Relaxed crystal structures

LaGe (Cmcm), relaxed in r2SCAN+rVV10:
{"group": "Cmcm", "cell": {"a": 4.566, "b": 11.374, "c": 4.11}, "sites": [["La", "4c", 0, 0.1406, 0.25], ["Ge", "4c", 0, 0.4249, 0.25]]}

LaPo (Fm-3m), relaxed in r2SCAN+rVV10:
{"group": "Fm-3m", "cell": {"a": 6.609}, "sites": [["La", "4a", 0, 0, 0], ["Po", "4b", 0.5, 0.5, 0.5]]}

LaPo (P-6m2), relaxed in r2SCAN+rVV10:
{"group": "P-6m2", "cell": {"a": 4.377, "c": 4.4}, "sites": [["La", "1a", 0, 0, 0], ["Po", "1d", "1/3", "2/3", 0.5]]}

LaPd (Cmcm), relaxed in r2SCAN+rVV10:
{"group": "Cmcm", "cell": {"a": 3.944, "b": 11.022, "c": 4.63}, "sites": [["La", "4c", 0, 0.1349, 0.25], ["Pd", "4c", 0, 0.4121, 0.25]]}

LaHg (Pm-3m), relaxed in r2SCAN+rVV10:
{"group": "Pm-3m", "cell": {"a": 3.869}, "sites": [["La", "1a", 0, 0, 0], ["Hg", "1b", 0.5, 0.5, 0.5]]}
